Relaxed crystal structures

La2CuO4 (I4/mmm), relaxed in r2SCAN+U:
{"group": "I4/mmm", "cell": {"a": 4.001, "c": 12.583}, "sites": [["Cu", "2a", 0, 0, 0], ["La", "4e", 0, 0, 0.3517], ["O", "4c", 0, 0.5, 0], ["O", "4d", 0, 0.5, 0.25]]}

LaCuO2 (P63/mmc), relaxed in r2SCAN+U:
{"group": "P6_3/mmc", "cell": {"a": 3.842, "c": 11.356}, "sites": [["La", "2a", 0, 0, 0], ["Cu", "2c", "1/3", "2/3", 0.25], ["O", "4f", "1/3", "2/3", 0.0905]]}

LaCuO3 (C2/m), relaxed in r2SCAN+U:
{"group": "C2/m", "cell": {"a": 6.889, "b": 3.868, "c": 5.472, "beta": 103.3}, "sites": [["Cu", "2a", 0, 0, 0], ["La", "2d", 0, 0.5, 0.5], ["O", "2b", 0, 0.5, 0], ["O", "4i", 0.1371, 0, 0.3245]]}

La2Cu2O5 (P42/m), relaxed in r2SCAN+U:
{"group": "P4_2/m", "cell": {"a": 6.641, "c": 5.558}, "sites": [["La", "4j", 0.268, 0.1077, 0], ["Cu", "4j", 0.3181, 0.5863, 0], ["O", "8k", 0.2148, 0.4053, 0.2576], ["O", "2e", 0, 0, 0.25]]}

LaCuO2 (Pa-3), relaxed in r2SCAN+U:
{"group": "Pa-3", "cell": {"a": 6.188}, "sites": [["La", "4a", 0, 0, 0], ["Cu", "4b", 0.5, 0.5, 0.5], ["O", "8c", 0.3303, 0.3303, 0.3303]]}
